Relaxed structures from a DFT study of these cases:
- an inhibitor layer of phenylphosphonic acid (bound by PhPO3H2 + OH* → PC6H6O3* + H2O) on methylated amorphous SiO2 (a model of SiOCH), with 2.8 Si-CH3 and 1.4 OH per nm²
- a full inhibitor layer of phenylphosphonic acid (bound by PhPO3H2 + OH* → PC6H6O3* + H2O) on methylated amorphous SiO2 (a model of SiOCH), with 2.8 Si-CH3 and 1.4 OH per nm²

They can include metastable forms and reference structures, such as a clean host or a free molecule. Learned potentials proposed many of the starting structures, and made any amorphous part.

A slab (C4H20O56Si29), relaxed in r2SCAN+rVV10 with the first 34 atoms held:
109
Lattice="12.0481 0 0 -0.1842 12.0409 0 0 0 32.5" pbc="T T F"
H 6.495 8.504 6
H 1.397 2.37 6.221
H 5.891 4.253 6.189
H 11.44 11.547 6.236
O 0.269 11.591 6.618
O 0.771 2.226 6.933
O 8.161 3.645 7.092
H 10.633 4.226 7.212
Si 6.606 3.958 7.436
Si 6.571 8.685 7.449
Si 0.771 0.764 7.654
O 7.192 10.182 7.744
H 2.94 4.14 7.884
Si 9.444 3.98 8.027
O 5.941 2.668 8.148
O 7.549 7.546 8.092
O 5.076 8.57 8.086
O 2.237 0.405 8.21
O 6.488 5.182 8.481
O 9.145 0.083 8.704
O 11.695 0.874 8.784
O 9.067 5.368 8.81
O 3.884 10.753 8.875
O 9.703 2.679 8.951
Si 7.654 6.183 8.968
Si 7.948 10.878 9.001
Si 3.326 0.06 9.347
Si 10.2 1.178 9.301
Si 4.285 9.267 9.312
O 8.806 9.659 9.647
O 2.968 8.441 9.835
O 6.863 11.426 10.101
O 5.329 9.28 10.562
O 2.308 11.819 10.685
Si 3.011 4.297 9.328
O 3.018 5.893 9.458
O 4.468 1.163 9.658
Si 5.361 2.514 9.665
O 4.376 3.743 9.988
O 1.793 3.607 10.149
O 7.311 6.459 10.518
Si 2.856 7.021 10.57
O 6.521 2.617 10.802
O 10.331 1.1 10.905
Si 9.189 9.482 11.217
O 1.408 6.795 11.269
O 11.713 3.283 11.54
O 10.665 10.036 11.491
O 4.136 7.029 11.579
Si 1.281 3.321 11.661
O 9.013 7.97 11.734
Si 7.088 11.482 11.714
O 9.012 3.169 11.783
Si 10.432 2.373 11.915
Si 4.976 8.394 11.917
Si 7.575 2.435 12.023
Si 7.683 7.068 11.959
Si 1.999 0.298 12.127
O 7.921 0.859 12.084
O 8.166 10.357 12.098
O 1.951 1.933 12.211
O 0.311 11.835 12.342
O 6.41 7.938 12.523
O 1.676 4.581 12.642
Si 1.154 6.13 12.728
O 5.849 11.265 12.73
Si 11.412 10.624 12.792
O 3.982 9.241 12.871
O 8.033 5.924 13.026
O 11.687 6.153 13.316
O 0.238 9.371 13.319
O 2.728 11.616 13.259
O 10.734 1.844 13.403
O 7.039 2.794 13.511
O 1.918 7.181 13.725
Si 3.355 10.279 13.95
O 10.392 11.275 13.896
Si 1.124 8.482 14.344
Si 5.954 11.268 14.395
Si 10.284 0.741 14.491
Si 8.482 5.736 14.576
O 9.083 4.211 14.683
H 7.078 9.149 14.685
H 8.274 10.435 14.732
O 6.21 0.753 14.892
O 8.757 1.081 14.868
Si 7.343 1.916 14.881
Si 11.311 6.469 14.899
O 2.257 9.502 14.875
O 4.525 10.725 14.944
O 9.716 6.741 14.972
C 7.269 10.162 15.042
H 9.731 4.049 15.372
H 6.176 5.509 15.352
O 0.06 7.831 15.383
H 11.739 4.09 15.496
H 6.775 7.152 15.572
C 7.042 6.097 15.661
H 11.977 0.507 15.942
O 11.127 0.942 15.865
C 11.89 5.068 15.96
H 0.918 5.171 16.121
H 7.224 10.158 16.134
H 6.169 3.383 16.448
C 7.089 2.798 16.476
H 7.246 5.891 16.712
H 7.902 3.449 16.782
H 11.419 5.073 16.946
H 6.958 2.026 17.238
